Relaxed structures from a DFT study of SiCl3N(C(CH3)(NCH3))(CH3) adsorbed on Si-terminated CoSi2(111)

They can include metastable forms and reference structures, such as a clean host or a free molecule. Learned potentials proposed many of the starting structures, and made any amorphous part.

A slab (C4Cl3Co48H9N2Si97), relaxed in rev-vdW-DF2 with the first 72 atoms held:
163
Lattice="13.1029 0 0 -6.5515 11.3475 0 0 0 30" pbc="T T F"
Si 4.368 0 6
Si 10.919 0 6
Si 1.092 1.891 6
Si 7.643 1.891 6
Si -2.184 3.783 6
Si 4.368 3.783 6
Si 1.092 5.674 6
Si 7.643 5.674 6
Si -2.184 7.565 6
Si 4.368 7.565 6
Si -5.46 9.456 6
Si 1.092 9.456 6
Co 2.184 0 6.772
Co 8.735 0 6.772
Co -1.092 1.891 6.772
Co 5.46 1.891 6.772
Co 2.184 3.783 6.772
Co 8.735 3.783 6.772
Co -1.092 5.674 6.772
Co 5.459 5.674 6.772
Co -4.368 7.565 6.772
Co 2.184 7.565 6.772
Co -1.092 9.456 6.772
Co 5.459 9.456 6.772
Si 0 0 7.544
Si 6.551 0 7.544
Si 3.276 1.891 7.544
Si 9.827 1.891 7.544
Si 0 3.783 7.544
Si 6.551 3.783 7.544
Si -3.276 5.674 7.544
Si 3.276 5.674 7.544
Si 0 7.565 7.544
Si 6.551 7.565 7.544
Si -3.276 9.456 7.544
Si 3.276 9.456 7.544
Si 2.184 0 9.088
Si 8.735 0 9.088
Si -1.092 1.891 9.088
Si 5.46 1.891 9.088
Si 2.184 3.783 9.088
Si 8.735 3.783 9.088
Si -1.092 5.674 9.088
Si 5.459 5.674 9.088
Si -4.368 7.565 9.088
Si 2.184 7.565 9.088
Si -1.092 9.456 9.088
Si 5.459 9.456 9.088
Co 0 0 9.861
Co 6.551 0 9.861
Co 3.276 1.891 9.861
Co 9.827 1.891 9.861
Co 0 3.783 9.861
Co 6.551 3.783 9.861
Co -3.276 5.674 9.861
Co 3.276 5.674 9.861
Co 0 7.565 9.861
Co 6.551 7.565 9.861
Co -3.276 9.456 9.861
Co 3.276 9.456 9.861
Si 4.368 0 10.633
Si 10.919 0 10.633
Si 1.092 1.891 10.633
Si 7.643 1.891 10.633
Si -2.184 3.783 10.633
Si 4.368 3.783 10.633
Si 1.092 5.674 10.633
Si 7.643 5.674 10.633
Si -2.184 7.565 10.633
Si 4.368 7.565 10.633
Si -5.46 9.456 10.633
Si 1.092 9.456 10.633
Si 3.277 1.878 12.19
Si 9.829 1.89 12.181
Si 0.003 3.767 12.187
Si 6.542 3.775 12.181
Si -3.267 5.683 12.188
Si 3.269 5.669 12.185
Si 0.001 7.564 12.182
Si 6.539 7.561 12.187
Si -3.268 9.455 12.179
Si 3.27 9.454 12.187
Si -6.548 11.344 12.186
Si -0.006 11.34 12.187
Co 10.923 -0.001 12.928
Co 1.098 1.875 12.948
Co 7.643 1.891 12.928
Co -2.181 3.78 12.934
Co 4.358 3.778 12.931
Co 1.085 5.667 12.934
Co 7.636 5.663 12.925
Co 4.351 7.561 12.943
Co -5.456 9.455 12.937
Co 1.09 9.453 12.947
Co -2.168 7.578 12.969
Co -2.185 11.341 12.957
Si 8.741 0.003 13.707
Si -1.088 1.887 13.722
Si 5.457 1.892 13.715
Si 2.179 3.77 13.72
Si 8.742 3.788 13.711
Si -1.096 5.67 13.719
Si 5.451 5.671 13.714
Si 2.165 7.555 13.735
Si 8.735 7.556 13.675
Si 5.452 9.45 13.706
Si -4.36 11.329 13.743
Si -1.083 9.47 13.767
Si 7.659 1.92 15.227
Si 4.347 3.791 15.244
Si 1.095 5.628 15.237
Si 7.62 5.655 15.238
Si 1.12 9.46 15.249
Si 4.384 11.342 15.242
Si 1.112 1.839 15.271
Si -2.174 3.763 15.251
Si 4.313 7.549 15.263
Si -2.163 7.605 15.282
Si 7.626 9.446 15.254
Si -2.164 11.327 15.286
Co 8.717 7.545 15.941
Co 8.762 0.007 16.004
Co -1.075 1.866 16.026
Co 5.45 1.926 16.011
Co 2.173 3.749 16.023
Co 8.741 3.783 16.017
Co -1.1 5.664 16.018
Co 5.429 5.668 16.018
Co 5.443 9.434 16
Co 2.097 7.55 16.056
Co -0.999 9.539 16.115
Co -4.324 11.27 16.063
Si 6.617 0.136 16.638
Si 3.272 1.872 16.711
Si 9.838 1.901 16.714
Si -0.012 3.772 16.704
Si 6.561 3.798 16.714
Si 3.241 5.668 16.72
Si 9.816 5.684 16.663
Si 6.548 7.542 16.652
Si 3.277 9.443 16.683
Si 6.568 11.315 16.708
Si -0.088 7.502 16.815
Si -3.268 9.336 16.841
N -0.783 8.768 18.017
C -2.193 8.933 18.535
H 1.25 9.041 18.512
H -1.88 11.067 18.893
C 0.264 9.241 18.955
H -0.915 6.502 19.086
H 0.191 10.321 19.145
N -2.655 7.718 19.259
C -2.288 10.186 19.414
Cl 7.561 8.98 19.541
H -3.341 10.406 19.631
C -1.651 6.805 19.845
Cl 8.149 5.732 19.901
H 0.206 8.702 19.912
Si -4.141 7.602 20.118
H -2.152 5.882 20.171
H -1.764 10.057 20.374
H -1.134 7.239 20.718
Cl -3.836 7.873 22.14

A slab (C4Cl3Co48H9N2Si97), relaxed in rev-vdW-DF2 with the first 72 atoms held:
163
Lattice="13.1029 0 0 -6.5515 11.3475 0 0 0 30" pbc="T T F"
Si 4.368 0 6
Si 10.919 0 6
Si 1.092 1.891 6
Si 7.643 1.891 6
Si -2.184 3.783 6
Si 4.368 3.783 6
Si 1.092 5.674 6
Si 7.643 5.674 6
Si -2.184 7.565 6
Si 4.368 7.565 6
Si -5.46 9.456 6
Si 1.092 9.456 6
Co 2.184 0 6.772
Co 8.735 0 6.772
Co -1.092 1.891 6.772
Co 5.46 1.891 6.772
Co 2.184 3.783 6.772
Co 8.735 3.783 6.772
Co -1.092 5.674 6.772
Co 5.459 5.674 6.772
Co -4.368 7.565 6.772
Co 2.184 7.565 6.772
Co -1.092 9.456 6.772
Co 5.459 9.456 6.772
Si 0 0 7.544
Si 6.551 0 7.544
Si 3.276 1.891 7.544
Si 9.827 1.891 7.544
Si 0 3.783 7.544
Si 6.551 3.783 7.544
Si -3.276 5.674 7.544
Si 3.276 5.674 7.544
Si 0 7.565 7.544
Si 6.551 7.565 7.544
Si -3.276 9.456 7.544
Si 3.276 9.456 7.544
Si 2.184 0 9.088
Si 8.735 0 9.088
Si -1.092 1.891 9.088
Si 5.46 1.891 9.088
Si 2.184 3.783 9.088
Si 8.735 3.783 9.088
Si -1.092 5.674 9.088
Si 5.459 5.674 9.088
Si -4.368 7.565 9.088
Si 2.184 7.565 9.088
Si -1.092 9.456 9.088
Si 5.459 9.456 9.088
Co 0 0 9.861
Co 6.551 0 9.861
Co 3.276 1.891 9.861
Co 9.827 1.891 9.861
Co 0 3.783 9.861
Co 6.551 3.783 9.861
Co -3.276 5.674 9.861
Co 3.276 5.674 9.861
Co 0 7.565 9.861
Co 6.551 7.565 9.861
Co -3.276 9.456 9.861
Co 3.276 9.456 9.861
Si 4.368 0 10.633
Si 10.919 0 10.633
Si 1.092 1.891 10.633
Si 7.643 1.891 10.633
Si -2.184 3.783 10.633
Si 4.368 3.783 10.633
Si 1.092 5.674 10.633
Si 7.643 5.674 10.633
Si -2.184 7.565 10.633
Si 4.368 7.565 10.633
Si -5.46 9.456 10.633
Si 1.092 9.456 10.633
Si 3.277 1.885 12.186
Si 9.826 1.888 12.185
Si -0.003 3.779 12.187
Si 6.552 3.781 12.184
Si 3.272 5.674 12.186
Si 9.825 5.671 12.186
Si -0.005 7.563 12.182
Si 6.548 7.562 12.186
Si -3.277 9.452 12.186
Si 3.271 9.451 12.186
Si -0.001 11.343 12.188
Si 6.549 11.341 12.184
Co 1.092 1.884 12.935
Co 7.642 1.891 12.937
Co 4.368 3.781 12.935
Co 10.917 3.781 12.936
Co 1.087 5.674 12.94
Co 7.641 5.672 12.939
Co -2.188 7.561 12.941
Co 4.364 7.563 12.941
Co 1.088 9.451 12.944
Co 7.642 9.452 12.939
Co -2.184 11.341 12.94
Co 4.365 11.341 12.936
Si 5.459 1.887 13.717
Si 12.009 1.888 13.712
Si 2.183 3.778 13.702
Si 8.735 3.783 13.723
Si -1.093 5.675 13.722
Si 5.458 5.673 13.721
Si 2.176 7.563 13.723
Si 8.732 7.563 13.722
Si -1.091 9.446 13.728
Si 5.458 9.453 13.723
Si -4.367 11.34 13.723
Si 2.181 11.345 13.715
Si 1.094 1.875 15.249
Si -2.185 3.791 15.249
Si 4.375 3.783 15.25
Si 10.921 -0.001 15.252
Si 7.647 1.903 15.25
Si 1.092 5.684 15.263
Si 7.64 5.674 15.255
Si -2.185 7.564 15.264
Si 4.364 7.567 15.255
Si 1.091 9.445 15.272
Si 7.641 9.457 15.256
Si -2.181 11.332 15.256
Co 8.737 0.006 16.01
Co 5.456 1.891 16.017
Co 12.006 1.89 16.01
Co 2.189 3.77 15.991
Co 8.739 3.785 16.029
Co -1.081 5.688 16.028
Co 5.459 5.676 16.025
Co 2.165 7.562 16.026
Co 8.726 7.566 16.022
Co -1.078 9.426 16.034
Co 5.458 9.453 16.027
Co -4.363 11.339 16.029
Si 0.012 3.776 16.634
Si -0.001 0 16.709
Si 6.549 0.009 16.653
Si 3.275 1.884 16.699
Si 9.828 1.891 16.71
Si 6.55 3.782 16.712
Si -3.278 5.682 16.687
Si 3.273 5.669 16.669
Si 6.548 7.564 16.715
Si -3.266 9.446 16.709
Si 3.275 9.455 16.692
Si -0.022 7.535 16.923
H 1.349 9.61 18.763
H -1.304 4.758 18.873
N 0.303 7.724 18.889
H -0.422 9.672 18.944
C 0.483 9.137 19.259
H 3.082 6.86 19.449
H -1.475 6.372 19.602
C 0.976 6.826 19.605
C -1.011 5.387 19.722
N 0.463 5.57 19.786
Cl 0.336 2.501 20.004
Cl 3.262 4.031 20.006
C 2.314 7.148 20.193
H 0.586 9.237 20.349
H 2.43 8.224 20.352
Si 1.308 4.206 20.525
H -1.355 4.925 20.661
H 2.517 6.626 21.135
Cl 1.174 4.438 22.56

A slab (C4Cl3Co48H9N2Si97), relaxed in rev-vdW-DF2 with the first 72 atoms held:
163
Lattice="13.1029 0 0 -6.5515 11.3475 0 0 0 30" pbc="T T F"
Si 4.368 0 6
Si 10.919 0 6
Si 1.092 1.891 6
Si 7.643 1.891 6
Si -2.184 3.783 6
Si 4.368 3.783 6
Si 1.092 5.674 6
Si 7.643 5.674 6
Si -2.184 7.565 6
Si 4.368 7.565 6
Si -5.46 9.456 6
Si 1.092 9.456 6
Co 2.184 0 6.772
Co 8.735 0 6.772
Co -1.092 1.891 6.772
Co 5.46 1.891 6.772
Co 2.184 3.783 6.772
Co 8.735 3.783 6.772
Co -1.092 5.674 6.772
Co 5.459 5.674 6.772
Co -4.368 7.565 6.772
Co 2.184 7.565 6.772
Co -1.092 9.456 6.772
Co 5.459 9.456 6.772
Si 0 0 7.544
Si 6.551 0 7.544
Si 3.276 1.891 7.544
Si 9.827 1.891 7.544
Si 0 3.783 7.544
Si 6.551 3.783 7.544
Si -3.276 5.674 7.544
Si 3.276 5.674 7.544
Si 0 7.565 7.544
Si 6.551 7.565 7.544
Si -3.276 9.456 7.544
Si 3.276 9.456 7.544
Si 2.184 0 9.088
Si 8.735 0 9.088
Si -1.092 1.891 9.088
Si 5.46 1.891 9.088
Si 2.184 3.783 9.088
Si 8.735 3.783 9.088
Si -1.092 5.674 9.088
Si 5.459 5.674 9.088
Si -4.368 7.565 9.088
Si 2.184 7.565 9.088
Si -1.092 9.456 9.088
Si 5.459 9.456 9.088
Co 0 0 9.861
Co 6.551 0 9.861
Co 3.276 1.891 9.861
Co 9.827 1.891 9.861
Co 0 3.783 9.861
Co 6.551 3.783 9.861
Co -3.276 5.674 9.861
Co 3.276 5.674 9.861
Co 0 7.565 9.861
Co 6.551 7.565 9.861
Co -3.276 9.456 9.861
Co 3.276 9.456 9.861
Si 4.368 0 10.633
Si 10.919 0 10.633
Si 1.092 1.891 10.633
Si 7.643 1.891 10.633
Si -2.184 3.783 10.633
Si 4.368 3.783 10.633
Si 1.092 5.674 10.633
Si 7.643 5.674 10.633
Si -2.184 7.565 10.633
Si 4.368 7.565 10.633
Si -5.46 9.456 10.633
Si 1.092 9.456 10.633
Si 3.272 1.889 12.186
Si 9.825 1.887 12.181
Si -0.005 3.778 12.187
Si 6.554 3.779 12.187
Si 3.277 5.671 12.185
Si 9.823 5.666 12.186
Si -0.003 7.561 12.184
Si 6.551 7.56 12.186
Si -3.28 9.453 12.185
Si 3.275 9.453 12.186
Si -0.001 11.346 12.188
Si 6.548 11.345 12.185
Co 1.086 1.888 12.938
Co 7.644 1.89 12.947
Co 4.37 3.779 12.936
Co 10.915 3.776 12.944
Co 1.093 5.671 12.933
Co 7.642 5.67 12.941
Co -2.189 7.56 12.933
Co 4.367 7.562 12.94
Co 1.089 9.451 12.934
Co 7.64 9.454 12.937
Co -2.188 11.346 12.938
Co 4.368 11.344 12.941
Si 8.736 0 13.711
Si 5.458 1.888 13.717
Si 12.002 1.888 13.729
Si 2.183 3.779 13.713
Si 8.735 3.776 13.732
Si -1.092 5.671 13.711
Si 5.46 5.67 13.725
Si 2.184 7.563 13.719
Si 8.732 7.562 13.721
Si -1.095 9.453 13.712
Si 5.459 9.454 13.72
Si -4.374 11.345 13.722
Si 1.101 5.678 15.245
Si -2.188 7.564 15.247
Si 1.097 9.454 15.246
Si 10.921 0.001 15.266
Si 1.078 1.885 15.252
Si 7.654 1.899 15.277
Si 4.372 3.785 15.253
Si 10.911 3.783 15.266
Si 7.645 5.67 15.258
Si 4.37 7.561 15.257
Si -5.46 9.458 15.254
Si -2.198 11.344 15.25
Co 2.174 0.001 16.028
Co 8.744 0.012 16.005
Co 5.452 1.888 16.015
Co 11.979 1.893 16.038
Co 2.191 3.776 16.011
Co 8.743 3.774 16.041
Co -1.087 5.677 16.005
Co 5.463 5.672 16.029
Co 2.184 7.563 16.024
Co 8.73 7.567 16.023
Co -1.095 9.445 16.011
Co 5.463 9.45 16.02
Si 0.018 3.783 16.644
Si -0.014 11.332 16.634
Si 13.091 0.007 16.704
Si 3.271 1.887 16.707
Si 6.551 3.777 16.705
Si -3.275 5.684 16.688
Si 3.275 5.668 16.708
Si 0 7.561 16.707
Si 6.551 7.563 16.715
Si -3.278 9.456 16.707
Si 3.272 9.459 16.681
Si 9.812 1.891 16.902
H -1.99 3.818 18.372
H 7.593 1.314 18.715
N 9.603 1.812 18.87
H 2.058 11.291 19.203
C 8.454 1.022 19.334
C -1.855 3.525 19.417
H -0.788 3.326 19.612
C 10.403 2.354 19.757
Cl 4.679 10.473 19.898
H -2.152 4.39 20.032
H 8.235 1.251 20.385
N 10.45 1.896 21.074
Si 10.782 0.244 21.526
H 9.934 3.732 21.991
C 10.638 2.904 22.142
H -1.436 3.292 22.178
Cl 2.655 10.797 22.562
Cl 12.39 0.265 22.796
H 10.409 2.442 23.111

A slab (C4Cl3Co48H9N2Si97), relaxed in rev-vdW-DF2 with the first 72 atoms held:
163
Lattice="13.1029 0 0 -6.5515 11.3475 0 0 0 30" pbc="T T F"
Si 4.368 0 6
Si 10.919 0 6
Si 1.092 1.891 6
Si 7.643 1.891 6
Si -2.184 3.783 6
Si 4.368 3.783 6
Si 1.092 5.674 6
Si 7.643 5.674 6
Si -2.184 7.565 6
Si 4.368 7.565 6
Si -5.46 9.456 6
Si 1.092 9.456 6
Co 2.184 0 6.772
Co 8.735 0 6.772
Co -1.092 1.891 6.772
Co 5.46 1.891 6.772
Co 2.184 3.783 6.772
Co 8.735 3.783 6.772
Co -1.092 5.674 6.772
Co 5.459 5.674 6.772
Co -4.368 7.565 6.772
Co 2.184 7.565 6.772
Co -1.092 9.456 6.772
Co 5.459 9.456 6.772
Si 0 0 7.544
Si 6.551 0 7.544
Si 3.276 1.891 7.544
Si 9.827 1.891 7.544
Si 0 3.783 7.544
Si 6.551 3.783 7.544
Si -3.276 5.674 7.544
Si 3.276 5.674 7.544
Si 0 7.565 7.544
Si 6.551 7.565 7.544
Si -3.276 9.456 7.544
Si 3.276 9.456 7.544
Si 2.184 0 9.088
Si 8.735 0 9.088
Si -1.092 1.891 9.088
Si 5.46 1.891 9.088
Si 2.184 3.783 9.088
Si 8.735 3.783 9.088
Si -1.092 5.674 9.088
Si 5.459 5.674 9.088
Si -4.368 7.565 9.088
Si 2.184 7.565 9.088
Si -1.092 9.456 9.088
Si 5.459 9.456 9.088
Co 0 0 9.861
Co 6.551 0 9.861
Co 3.276 1.891 9.861
Co 9.827 1.891 9.861
Co 0 3.783 9.861
Co 6.551 3.783 9.861
Co -3.276 5.674 9.861
Co 3.276 5.674 9.861
Co 0 7.565 9.861
Co 6.551 7.565 9.861
Co -3.276 9.456 9.861
Co 3.276 9.456 9.861
Si 4.368 0 10.633
Si 10.919 0 10.633
Si 1.092 1.891 10.633
Si 7.643 1.891 10.633
Si -2.184 3.783 10.633
Si 4.368 3.783 10.633
Si 1.092 5.674 10.633
Si 7.643 5.674 10.633
Si -2.184 7.565 10.633
Si 4.368 7.565 10.633
Si -5.46 9.456 10.633
Si 1.092 9.456 10.633
Si 6.548 0 12.186
Si 3.271 1.889 12.182
Si 9.824 1.888 12.186
Si -0.001 3.778 12.186
Si 6.547 3.777 12.186
Si 3.274 5.669 12.188
Si 9.825 5.667 12.184
Si 0.002 7.558 12.186
Si 6.55 7.561 12.185
Si -3.278 9.453 12.187
Si 3.276 9.455 12.184
Si 6.549 11.344 12.186
Co 4.363 0.001 12.94
Co 1.088 1.887 12.941
Co 7.64 1.889 12.941
Co 4.364 3.777 12.944
Co 10.918 3.778 12.939
Co 1.092 5.667 12.94
Co 7.641 5.667 12.936
Co -2.184 7.557 12.935
Co 4.367 7.564 12.937
Co 1.092 9.455 12.935
Co 7.641 9.454 12.936
Co 4.366 11.346 12.939
Si 2.183 0.001 13.722
Si 5.453 1.889 13.722
Si 12.008 1.889 13.723
Si 2.185 3.772 13.728
Si 8.734 3.779 13.723
Si -1.09 5.666 13.723
Si 5.457 5.671 13.715
Si 2.183 7.56 13.717
Si 8.734 7.562 13.712
Si -1.093 9.452 13.702
Si 5.459 9.457 13.723
Si 2.182 11.346 13.721
Si -2.181 7.548 15.248
Si -5.46 9.465 15.25
Si 1.1 9.456 15.25
Si 4.368 0.01 15.263
Si 10.917 0 15.255
Si 1.091 1.89 15.264
Si 7.641 1.893 15.255
Si 4.368 3.771 15.272
Si 10.917 3.783 15.257
Si 1.096 5.657 15.256
Si 7.646 5.673 15.251
Si 4.372 7.576 15.25
Co 2.195 0.014 16.029
Co 8.736 0.002 16.025
Co 5.443 1.888 16.025
Co 12.003 1.892 16.022
Co 2.199 3.751 16.035
Co 8.734 3.779 16.027
Co -1.086 5.665 16.03
Co 5.462 5.68 16.01
Co 2.181 7.565 16.017
Co 8.73 7.564 16.01
Co -1.086 9.444 15.991
Co 5.464 9.458 16.029
Si -3.263 9.449 16.632
Si -0.001 0.008 16.689
Si 9.825 1.89 16.715
Si 0.01 3.772 16.709
Si 6.552 3.781 16.692
Si -3.276 5.674 16.709
Si 3.273 5.682 16.653
Si 0 7.558 16.699
Si 6.552 7.564 16.71
Si 3.275 9.455 16.712
Si -0.002 11.342 16.667
Si 3.256 1.861 16.923
H 4.618 3.945 18.759
N 3.589 2.05 18.887
H 2.847 3.993 18.95
H -4.545 10.423 18.875
C 3.759 3.465 19.259
H 6.378 1.196 19.434
H 1.827 0.684 19.614
C 4.274 1.157 19.599
C -4.252 11.05 19.726
N -2.78 11.245 19.782
Cl -2.881 8.174 19.996
Cl 0.034 9.727 19.997
C 5.612 1.49 20.178
H 5.727 2.567 20.326
H 3.866 3.563 20.349
Si -1.921 9.886 20.517
H -4.586 10.58 20.664
H 5.82 0.976 21.125
Cl -2.054 10.116 22.553
